Relaxed surfaces of SnGe2Si (I-42d)

Miller indices refer to the conventional cell with roughly a = 5.9 Å, c = 11.7 Å. A slab's termination, or an adsorbate's site, needn't be the most stable one. Unless it was free, the lattice is the bulk crystal's, which may come from another functional.

A (102) slab with H added as an adsorbate (40 Ge, 1 H, 20 Si and 20 Sn atoms), relaxed in r2SCAN with the first 46 atoms held:
81
Lattice="11.6735 0 0 0 16.4393 0 0 0 22.7763" pbc="T T F"
Ge 4.278 2.307 5.501
Ge 10.115 2.307 5.501
Ge 4.555 6.19 5.674
Ge 10.392 6.19 5.674
Ge 3.99 14.365 5.755
Ge 9.827 14.365 5.755
Ge 4.253 10.051 5.925
Ge 10.09 10.051 5.925
Sn 5.457 0.072 6.383
Sn 11.293 0.072 6.383
Si 5.486 4.141 6.49
Si 11.323 4.141 6.49
Sn 5.528 12.311 6.522
Sn 11.364 12.311 6.522
Si 5.545 8.157 6.661
Si 11.382 8.157 6.661
Ge 1.664 8.344 7.945
Ge 7.501 8.344 7.945
Sn 3.121 2.018 7.979
Sn 8.958 2.018 7.979
Sn 3.096 6.103 7.956
Sn 8.933 6.103 7.956
Si 3.073 10.301 8.048
Si 8.91 10.301 8.048
Si 3.096 14.388 8.049
Si 8.932 14.388 8.049
Ge 1.4 4.068 8.088
Ge 7.237 4.068 8.088
Ge 1.796 12.345 8.098
Ge 7.633 12.345 8.098
Ge 1.587 16.284 8.145
Ge 7.424 16.284 8.145
Ge 4.683 2.02 10.138
Ge 10.52 2.02 10.138
Sn 0.081 8.148 10.112
Sn 5.918 8.148 10.112
Ge 4.28 10.24 10.138
Ge 10.117 10.24 10.138
Ge 4.466 14.545 10.052
Ge 10.303 14.545 10.052
Si 0.168 16.427 10.107
Si 6.005 16.427 10.107
Si 0.168 4.052 10.17
Si 6.005 4.052 10.17
Sn 0.081 12.331 10.165
Sn 5.918 12.331 10.165
Ge 4.463 5.938 10.221
Ge 10.301 5.938 10.222
Ge 1.58 4.195 12.137
Ge 7.435 4.175 12.108
Si 3.086 6.095 12.215
Si 8.919 6.087 12.211
Ge 1.79 8.143 12.178
Ge 7.625 8.124 12.171
Si 3.084 10.177 12.223
Si 8.923 10.154 12.223
Ge 1.364 16.415 12.189
Ge 7.278 16.403 12.179
Sn 3.104 2.009 12.276
Sn 8.989 2.045 12.328
Ge 1.664 12.135 12.329
Ge 7.513 12.115 12.315
Sn 8.945 14.327 12.335
Sn 3.072 14.393 12.3
Si 5.55 12.299 13.584
Si 11.376 12.364 13.614
Sn 5.516 8.168 13.745
Sn 11.335 8.21 13.736
Si 5.523 16.332 13.77
Sn 5.462 3.952 13.866
Sn 11.3 3.979 13.927
Si 0.058 16.408 14.174
Ge 4.24 10.422 14.357
Ge 10.066 10.46 14.354
Ge 3.985 6.099 14.5
Ge 9.811 6.137 14.488
Ge 10.479 14.349 14.51
Ge 4.574 14.28 14.552
Ge 4.283 1.723 14.748
Ge 10.163 1.76 14.777
H 1.117 16.413 15.234

A (102) slab with H added as an adsorbate (40 Ge, 1 H, 20 Si and 20 Sn atoms, net moment 1.1 μB), relaxed in r2SCAN with the first 46 atoms held:
81
Lattice="11.6735 0 0 0 16.4393 0 0 0 22.7763" pbc="T T F"
Ge 4.278 2.307 5.501
Ge 10.115 2.307 5.501
Ge 4.555 6.19 5.674
Ge 10.392 6.19 5.674
Ge 3.99 14.365 5.755
Ge 9.827 14.365 5.755
Ge 4.253 10.051 5.925
Ge 10.09 10.051 5.925
Sn 5.457 0.072 6.383
Sn 11.293 0.072 6.383
Si 5.486 4.141 6.49
Si 11.323 4.141 6.49
Sn 5.528 12.311 6.522
Sn 11.364 12.311 6.522
Si 5.545 8.157 6.661
Si 11.382 8.157 6.661
Ge 1.664 8.344 7.945
Ge 7.501 8.344 7.945
Sn 3.121 2.018 7.979
Sn 8.958 2.018 7.979
Sn 3.096 6.103 7.956
Sn 8.933 6.103 7.956
Si 3.073 10.301 8.048
Si 8.91 10.301 8.048
Si 3.096 14.388 8.049
Si 8.932 14.388 8.049
Ge 1.4 4.068 8.088
Ge 7.237 4.068 8.088
Ge 1.796 12.345 8.098
Ge 7.633 12.345 8.098
Ge 1.587 16.284 8.145
Ge 7.424 16.284 8.145
Ge 4.683 2.02 10.138
Ge 10.52 2.02 10.138
Sn 0.081 8.148 10.112
Sn 5.918 8.148 10.112
Ge 4.28 10.24 10.138
Ge 10.117 10.24 10.138
Ge 4.466 14.545 10.052
Ge 10.303 14.545 10.052
Si 0.168 16.427 10.107
Si 6.005 16.427 10.107
Si 0.168 4.052 10.17
Si 6.005 4.052 10.17
Sn 0.081 12.331 10.165
Sn 5.918 12.331 10.165
Ge 4.47 5.941 10.225
Ge 10.294 5.937 10.225
Ge 1.595 4.205 12.125
Ge 7.392 4.189 12.143
Si 3.001 10.179 12.148
Si 3.126 6.105 12.24
Si 8.913 6.088 12.223
Ge 1.779 8.117 12.192
Ge 7.617 8.136 12.179
Si 8.908 10.175 12.229
Ge 1.421 16.408 12.191
Ge 7.209 16.399 12.202
Sn 3.126 2.045 12.291
Sn 8.928 2.023 12.281
Ge 7.504 12.148 12.296
Ge 1.659 12.181 12.339
Sn 8.939 14.384 12.322
Sn 3.17 14.384 12.367
Si 11.364 12.332 13.618
Sn 11.325 8.171 13.748
Si 5.658 12.423 13.715
Si 5.467 16.299 13.818
Si 11.329 16.333 13.775
Sn 5.427 3.906 13.914
Sn 11.281 3.96 13.869
Sn 5.699 7.978 13.96
Ge 4.524 10.353 14.016
Ge 10.069 10.434 14.356
Ge 9.812 6.101 14.515
Ge 3.949 6.048 14.574
Ge 10.403 14.294 14.612
Ge 10.107 1.729 14.746
Ge 4.567 14.283 14.744
Ge 4.235 1.691 14.778
H 3.597 10.451 15.243

A (102) slab with H added as an adsorbate (40 Ge, 1 H, 20 Si and 20 Sn atoms, net moment 1.1 μB), relaxed in r2SCAN with the first 46 atoms held:
81
Lattice="11.6735 0 0 0 16.4393 0 0 0 22.7763" pbc="T T F"
Ge 4.278 2.307 5.501
Ge 10.115 2.307 5.501
Ge 4.555 6.19 5.674
Ge 10.392 6.19 5.674
Ge 3.99 14.365 5.755
Ge 9.827 14.365 5.755
Ge 4.253 10.051 5.925
Ge 10.09 10.051 5.925
Sn 5.457 0.072 6.383
Sn 11.293 0.072 6.383
Si 5.486 4.141 6.49
Si 11.323 4.141 6.49
Sn 5.528 12.311 6.522
Sn 11.364 12.311 6.522
Si 5.545 8.157 6.661
Si 11.382 8.157 6.661
Ge 1.664 8.344 7.945
Ge 7.501 8.344 7.945
Sn 3.121 2.018 7.979
Sn 8.958 2.018 7.979
Sn 3.096 6.103 7.956
Sn 8.933 6.103 7.956
Si 3.073 10.301 8.048
Si 8.91 10.301 8.048
Si 3.096 14.388 8.049
Si 8.932 14.388 8.049
Ge 1.4 4.068 8.088
Ge 7.237 4.068 8.088
Ge 1.796 12.345 8.098
Ge 7.633 12.345 8.098
Ge 1.587 16.284 8.145
Ge 7.424 16.284 8.145
Ge 4.683 2.02 10.138
Ge 10.52 2.02 10.138
Sn 0.081 8.148 10.112
Sn 5.918 8.148 10.112
Ge 4.28 10.24 10.138
Ge 10.117 10.24 10.138
Ge 4.466 14.545 10.052
Ge 10.303 14.545 10.052
Si 0.168 16.427 10.107
Si 6.005 16.427 10.107
Si 0.168 4.052 10.17
Si 6.005 4.052 10.17
Sn 0.081 12.331 10.165
Sn 5.918 12.331 10.165
Ge 4.464 5.94 10.226
Ge 10.287 5.942 10.236
Ge 1.592 4.187 12.127
Ge 7.397 4.193 12.142
Ge 1.408 0.008 12.199
Si 3.098 6.095 12.225
Si 8.9 6.104 12.233
Ge 1.803 8.138 12.179
Ge 7.59 8.144 12.2
Si 8.901 10.174 12.225
Sn 3.02 14.353 12.227
Ge 7.255 16.42 12.173
Sn 3.17 2.039 12.327
Sn 8.961 2.039 12.293
Si 3.123 10.164 12.255
Ge 1.659 12.099 12.337
Ge 7.493 12.143 12.301
Sn 8.94 14.371 12.327
Si 11.364 12.307 13.607
Sn 11.349 8.174 13.734
Sn 5.506 8.165 13.82
Si 5.669 12.158 13.771
Si 11.324 16.344 13.789
Si 5.606 0.053 13.861
Sn 5.443 3.982 13.926
Sn 11.284 3.961 13.878
Ge 4.808 14.312 14.254
Ge 10.068 10.42 14.355
Ge 3.951 6.109 14.528
Ge 9.827 6.111 14.51
Ge 4.202 10.392 14.475
Ge 10.414 14.285 14.595
Ge 10.114 1.734 14.779
Ge 4.282 1.771 14.871
H 3.882 14.231 15.478

A (102) slab with H added as an adsorbate (40 Ge, 1 H, 20 Si and 20 Sn atoms, net moment 1 μB), relaxed in r2SCAN with the first 46 atoms held:
81
Lattice="11.6735 0 0 0 16.4393 0 0 0 22.7763" pbc="T T F"
Ge 4.278 2.307 5.501
Ge 10.115 2.307 5.501
Ge 4.555 6.19 5.674
Ge 10.392 6.19 5.674
Ge 3.99 14.365 5.755
Ge 9.827 14.365 5.755
Ge 4.253 10.051 5.925
Ge 10.09 10.051 5.925
Sn 5.457 0.072 6.383
Sn 11.293 0.072 6.383
Si 5.486 4.141 6.49
Si 11.323 4.141 6.49
Sn 5.528 12.311 6.522
Sn 11.364 12.311 6.522
Si 5.545 8.157 6.661
Si 11.382 8.157 6.661
Ge 1.664 8.344 7.945
Ge 7.501 8.344 7.945
Sn 3.121 2.018 7.979
Sn 8.958 2.018 7.979
Sn 3.096 6.103 7.956
Sn 8.933 6.103 7.956
Si 3.073 10.301 8.048
Si 8.91 10.301 8.048
Si 3.096 14.388 8.049
Si 8.932 14.388 8.049
Ge 1.4 4.068 8.088
Ge 7.237 4.068 8.088
Ge 1.796 12.345 8.098
Ge 7.633 12.345 8.098
Ge 1.587 16.284 8.145
Ge 7.424 16.284 8.145
Ge 4.683 2.02 10.138
Ge 10.52 2.02 10.138
Sn 0.081 8.148 10.112
Sn 5.918 8.148 10.112
Ge 4.28 10.24 10.138
Ge 10.117 10.24 10.138
Ge 4.466 14.545 10.052
Ge 10.303 14.545 10.052
Si 0.168 16.427 10.107
Si 6.005 16.427 10.107
Si 0.168 4.052 10.17
Si 6.005 4.052 10.17
Sn 0.081 12.331 10.165
Sn 5.918 12.331 10.165
Ge 4.456 5.94 10.226
Ge 10.3 5.94 10.229
Ge 1.569 4.199 12.134
Ge 7.419 4.197 12.12
Si 3.067 6.114 12.215
Ge 1.728 8.144 12.176
Ge 7.618 8.097 12.193
Si 3.064 10.154 12.224
Si 8.832 10.17 12.166
Ge 1.388 16.401 12.195
Ge 7.237 16.396 12.184
Sn 3.094 2.029 12.277
Sn 8.935 2.027 12.271
Si 8.957 6.071 12.251
Ge 1.699 12.155 12.295
Ge 7.478 12.158 12.342
Sn 3.14 14.399 12.344
Sn 8.965 14.366 12.341
Si 5.517 12.313 13.628
Si 11.455 12.442 13.628
Sn 5.492 8.148 13.758
Si 5.487 16.311 13.785
Si 11.309 16.342 13.799
Sn 5.442 3.947 13.87
Sn 11.262 3.974 13.896
Ge 10.426 10.346 13.924
Sn 0.035 8.023 14.228
Ge 4.224 10.409 14.354
Ge 3.966 6.085 14.51
Ge 9.824 6.12 14.558
Ge 4.258 1.714 14.741
Ge 10.071 1.733 14.746
Ge 4.583 14.278 14.652
Ge 10.383 14.313 14.69
H 0.966 8.28 15.658

A (102) slab with H added as an adsorbate (40 Ge, 1 H, 20 Si and 20 Sn atoms), relaxed in r2SCAN with the first 46 atoms held:
81
Lattice="11.6735 0 0 0 16.4393 0 0 0 22.7763" pbc="T T F"
Ge 4.278 2.307 5.501
Ge 10.115 2.307 5.501
Ge 4.555 6.19 5.674
Ge 10.392 6.19 5.674
Ge 3.99 14.365 5.755
Ge 9.827 14.365 5.755
Ge 4.253 10.051 5.925
Ge 10.09 10.051 5.925
Sn 5.457 0.072 6.383
Sn 11.293 0.072 6.383
Si 5.486 4.141 6.49
Si 11.323 4.141 6.49
Sn 5.528 12.311 6.522
Sn 11.364 12.311 6.522
Si 5.545 8.157 6.661
Si 11.382 8.157 6.661
Ge 1.664 8.344 7.945
Ge 7.501 8.344 7.945
Sn 3.121 2.018 7.979
Sn 8.958 2.018 7.979
Sn 3.096 6.103 7.956
Sn 8.933 6.103 7.956
Si 3.073 10.301 8.048
Si 8.91 10.301 8.048
Si 3.096 14.388 8.049
Si 8.932 14.388 8.049
Ge 1.4 4.068 8.088
Ge 7.237 4.068 8.088
Ge 1.796 12.345 8.098
Ge 7.633 12.345 8.098
Ge 1.587 16.284 8.145
Ge 7.424 16.284 8.145
Ge 4.683 2.02 10.138
Ge 10.52 2.02 10.138
Sn 0.081 8.148 10.112
Sn 5.918 8.148 10.112
Ge 4.28 10.24 10.138
Ge 10.117 10.24 10.138
Ge 4.466 14.545 10.052
Ge 10.303 14.545 10.052
Si 0.168 16.427 10.107
Si 6.005 16.427 10.107
Si 0.168 4.052 10.17
Si 6.005 4.052 10.17
Sn 0.081 12.331 10.165
Sn 5.918 12.331 10.165
Ge 4.464 5.943 10.227
Ge 10.3 5.934 10.224
Ge 1.53 4.218 12.146
Ge 7.447 4.175 12.126
Ge 1.399 0.001 12.195
Si 3.077 6.088 12.214
Si 8.952 6.09 12.238
Ge 1.781 8.146 12.187
Ge 7.64 8.116 12.172
Si 3.077 10.181 12.219
Si 8.931 10.16 12.227
Ge 7.235 16.406 12.168
Sn 8.962 1.982 12.304
Sn 3.096 2.066 12.269
Ge 1.675 12.149 12.325
Ge 7.509 12.112 12.326
Sn 3.094 14.399 12.32
Sn 8.913 14.358 12.305
Si 5.545 12.303 13.59
Si 11.381 12.384 13.584
Sn 5.521 8.151 13.725
Si 11.322 0.016 13.796
Sn 11.339 8.193 13.766
Si 5.495 16.312 13.77
Sn 5.464 3.942 13.881
Sn 11.604 4.066 14.248
Ge 4.251 10.412 14.339
Ge 10.09 10.48 14.344
Ge 3.986 6.098 14.504
Ge 9.857 6.117 14.497
Ge 4.572 14.266 14.597
Ge 10.402 14.357 14.551
Ge 4.255 1.711 14.734
Ge 10.124 1.84 14.744
H 1.065 4.189 15.555

A (102) slab (40 Ge, 20 Si and 20 Sn atoms), relaxed in r2SCAN with the first 46 atoms held:
80
Lattice="11.6735 0 0 0 16.4393 0 0 0 22.7763" pbc="T T F"
Ge 4.278 2.307 5.501
Ge 10.115 2.307 5.501
Ge 4.555 6.19 5.674
Ge 10.392 6.19 5.674
Ge 3.99 14.365 5.755
Ge 9.827 14.365 5.755
Ge 4.253 10.051 5.925
Ge 10.09 10.051 5.925
Sn 5.457 0.072 6.383
Sn 11.293 0.072 6.383
Si 5.486 4.141 6.49
Si 11.323 4.141 6.49
Sn 5.528 12.311 6.522
Sn 11.364 12.311 6.522
Si 5.545 8.157 6.661
Si 11.382 8.157 6.661
Ge 1.664 8.344 7.945
Ge 7.501 8.344 7.945
Sn 3.121 2.018 7.979
Sn 8.958 2.018 7.979
Sn 3.096 6.103 7.956
Sn 8.933 6.103 7.956
Si 3.073 10.301 8.048
Si 8.91 10.301 8.048
Si 3.096 14.388 8.049
Si 8.932 14.388 8.049
Ge 1.4 4.068 8.088
Ge 7.237 4.068 8.088
Ge 1.796 12.345 8.098
Ge 7.633 12.345 8.098
Ge 1.587 16.284 8.145
Ge 7.424 16.284 8.145
Ge 4.683 2.02 10.138
Ge 10.52 2.02 10.138
Sn 0.081 8.148 10.112
Sn 5.918 8.148 10.112
Ge 4.28 10.24 10.138
Ge 10.117 10.24 10.138
Ge 4.466 14.545 10.052
Ge 10.303 14.545 10.052
Si 0.168 16.427 10.107
Si 6.005 16.427 10.107
Si 0.168 4.052 10.17
Si 6.005 4.052 10.17
Sn 0.081 12.331 10.165
Sn 5.918 12.331 10.165
Ge 4.459 5.941 10.226
Ge 10.297 5.94 10.224
Ge 1.577 4.198 12.125
Ge 7.417 4.185 12.126
Si 3.086 6.1 12.227
Si 8.928 6.089 12.227
Ge 1.784 8.143 12.176
Ge 7.627 8.129 12.176
Si 3.077 10.179 12.226
Si 8.919 10.165 12.227
Ge 1.401 16.411 12.185
Ge 7.241 16.396 12.186
Sn 3.115 2.034 12.287
Sn 8.955 2.02 12.289
Ge 1.655 12.141 12.322
Ge 7.496 12.124 12.323
Sn 3.107 14.373 12.329
Sn 8.95 14.353 12.328
Si 5.538 12.316 13.61
Si 11.37 12.339 13.612
Sn 11.34 8.191 13.748
Sn 5.513 8.162 13.753
Si 5.483 16.319 13.776
Si 11.317 16.345 13.776
Sn 5.443 3.946 13.885
Sn 11.271 3.972 13.879
Ge 4.244 10.422 14.354
Ge 10.071 10.446 14.361
Ge 3.983 6.1 14.518
Ge 9.817 6.125 14.522
Ge 4.574 14.279 14.616
Ge 10.408 14.302 14.617
Ge 4.267 1.714 14.763
Ge 10.108 1.736 14.77
